Relaxed surfaces of CrCo (P4/mmm)

Miller indices refer to the conventional cell with roughly a = 2.5 Å, c = 3.5 Å. A slab's termination, or an adsorbate's site, needn't be the most stable one. Unless it was free, the lattice is the bulk crystal's, which may come from another functional.

A (101) slab with CO added as an adsorbate (CCo30Cr30O), relaxed in RPBE with the first 36 atoms held:
62
Lattice="7.4845 4.3509 0 -7.4845 4.3509 0 0 0 22.4558" pbc="T T F"
Co -3.742 2.225 5.938
Co -1.247 2.225 5.938
Co 1.247 2.225 5.938
Co 3.742 2.225 5.938
Co -1.247 6.576 5.938
Co 1.247 6.576 5.938
Cr 0 0.03 5.981
Cr -4.99 4.381 5.981
Cr -2.495 4.381 5.981
Cr 0 4.381 5.981
Cr 2.495 4.381 5.981
Cr 4.99 4.381 5.981
Co -1.247 0.726 7.928
Co 1.247 0.726 7.928
Cr -4.99 2.921 7.89
Cr -2.495 2.921 7.89
Cr 0 2.921 7.89
Cr 2.495 2.921 7.89
Cr 4.99 2.921 7.89
Co -3.742 5.077 7.928
Co -1.247 5.077 7.928
Co 1.247 5.077 7.928
Co 3.742 5.077 7.928
Cr 0 7.272 7.89
Cr -2.495 1.49 9.978
Cr 0 1.49 9.978
Cr 2.495 1.49 9.978
Co -6.237 3.665 9.978
Co -3.742 3.665 9.978
Co -1.247 3.665 9.978
Co 1.247 3.665 9.978
Co 3.742 3.665 9.978
Co 6.237 3.665 9.978
Cr -2.495 5.841 9.978
Cr 0 5.841 9.978
Cr 2.495 5.841 9.978
Cr 0.01 0.061 12.044
Co -3.738 2.244 12.036
Co -1.252 2.244 12.037
Co 1.25 2.256 12.022
Co 3.744 2.259 12.028
Cr 2.485 4.412 12.044
Co -1.249 6.61 12.027
Co 1.245 6.607 12.023
Cr -4.99 4.412 12.056
Cr -2.495 4.407 12.08
Cr 0.001 4.412 12.056
Cr 4.99 4.41 12.091
Co 1.237 0.754 14.004
Cr 4.99 2.927 13.992
Cr -4.987 2.953 13.972
Cr -2.495 2.996 14.002
Cr -0.003 2.954 13.972
Cr 2.474 2.961 13.96
Co -3.754 5.113 14.01
Co -1.236 5.114 14.009
Co 1.258 5.105 14.004
Cr 0.02 7.312 13.96
Co -1.254 0.769 14.108
Co 3.748 5.12 14.107
C 4.99 4.795 15.531
O 4.992 4.714 16.72

A (101) slab with CO added as an adsorbate (CCo30Cr30O), relaxed in RPBE with the first 36 atoms held:
62
Lattice="7.4845 4.3509 0 -7.4845 4.3509 0 0 0 22.4558" pbc="T T F"
Co -3.742 2.225 5.938
Co -1.247 2.225 5.938
Co 1.247 2.225 5.938
Co 3.742 2.225 5.938
Co -1.247 6.576 5.938
Co 1.247 6.576 5.938
Cr 0 0.03 5.981
Cr -4.99 4.381 5.981
Cr -2.495 4.381 5.981
Cr 0 4.381 5.981
Cr 2.495 4.381 5.981
Cr 4.99 4.381 5.981
Co -1.247 0.726 7.928
Co 1.247 0.726 7.928
Cr -4.99 2.921 7.89
Cr -2.495 2.921 7.89
Cr 0 2.921 7.89
Cr 2.495 2.921 7.89
Cr 4.99 2.921 7.89
Co -3.742 5.077 7.928
Co -1.247 5.077 7.928
Co 1.247 5.077 7.928
Co 3.742 5.077 7.928
Cr 0 7.272 7.89
Cr -2.495 1.49 9.978
Cr 0 1.49 9.978
Cr 2.495 1.49 9.978
Co -6.237 3.665 9.978
Co -3.742 3.665 9.978
Co -1.247 3.665 9.978
Co 1.247 3.665 9.978
Co 3.742 3.665 9.978
Co 6.237 3.665 9.978
Cr -2.495 5.841 9.978
Cr 0 5.841 9.978
Cr 2.495 5.841 9.978
Co 1.247 2.226 12.043
Co -3.744 2.257 12.026
Co -1.245 2.259 12.025
Co 3.74 2.259 12.025
Co -1.245 6.608 12.026
Co 1.247 6.607 12.026
Cr -0.003 0.055 12.067
Cr -4.987 4.406 12.067
Cr -2.501 4.419 12.058
Cr 0.001 4.402 12.075
Cr 2.494 4.402 12.075
Cr 4.996 4.419 12.058
Co -1.266 0.744 14.012
Cr -4.962 2.955 13.958
Cr -2.484 2.954 13.972
Cr -0.031 2.972 13.984
Cr 2.526 2.972 13.984
Cr 4.979 2.954 13.972
Co -3.723 5.095 14.012
Co -1.248 5.112 14.013
Co 1.247 5.115 14.014
Co 3.743 5.112 14.013
Cr -0.028 7.305 13.958
Co 1.247 0.815 14.18
C 1.247 0.745 15.924
O -6.237 5.049 17.09
